Relaxed crystal structures

Ti5Cu3 (P4/mmm), relaxed in r2SCAN+rVV10:
{"group": "P4/mmm", "cell": {"a": 2.935, "c": 13.8}, "sites": [["Ti", "1a", 0, 0, 0], ["Ti", "2g", 0, 0, 0.2416], ["Ti", "2h", 0.5, 0.5, 0.3767], ["Cu", "1b", 0, 0, 0.5], ["Cu", "2h", 0.5, 0.5, 0.1238]]}

CoZn4 (I4/m), relaxed in r2SCAN+rVV10:
{"group": "I4/m", "cell": {"a": 6.06, "c": 3.482}, "sites": [["Co", "2a", 0, 0, 0], ["Zn", "8h", 0.2079, 0.4002, 0]]}

CoZn4 (P213), relaxed in r2SCAN+rVV10:
{"group": "P2_13", "cell": {"a": 6.366}, "sites": [["Co", "4a", 0.6919, 0.6919, 0.6919], ["Zn", "4a", 0.0599, 0.0599, 0.0599], ["Zn", "12b", 0.1267, 0.1941, 0.457]]}

Pt4Cu3 (R3), relaxed in r2SCAN+rVV10:
{"group": "R3", "cell": {"a": 7.105, "c": 6.567}, "sites": [["Pt", "3a", 0, 0, 0], ["Pt", "9b", 0.0473, 0.8089, 0.6585], ["Cu", "9b", 0.1444, 0.4316, 0.9927]]}

Pt4Cu3 (R-3m), relaxed in r2SCAN+rVV10:
{"group": "R-3m", "cell": {"a": 2.711, "c": 45.209}, "sites": [["Cu", "3a", 0, 0, 0], ["Cu", "6c", 0, 0, 0.4269], ["Pt", "6c", 0, 0, 0.2866], ["Pt", "6c", 0, 0, 0.14]]}

Pd13Sn2 (P-1), relaxed in r2SCAN+rVV10:
{"group": "P-1", "cell": {"a": 4.797, "b": 6.242, "c": 8.324, "alpha": 102.36, "beta": 106.13, "gamma": 97.91}, "sites": [["Pd", "1a", 0, 0, 0], ["Pd", "2i", -0.0006, 0, 0.3321], ["Pd", "2i", 0.2015, 0.3964, 0.5989], ["Pd", "2i", 0.2023, 0.3991, 0.9338], ["Pd", "2i", 0.3986, 0.7997, 0.1999], ["Pd", "2i", 0.3997, 0.8011, 0.867], ["Pd", "2i", 0.3996, 0.8027, 0.5349], ["Sn", "2i", 0.1979, 0.4008, 0.2657]]}
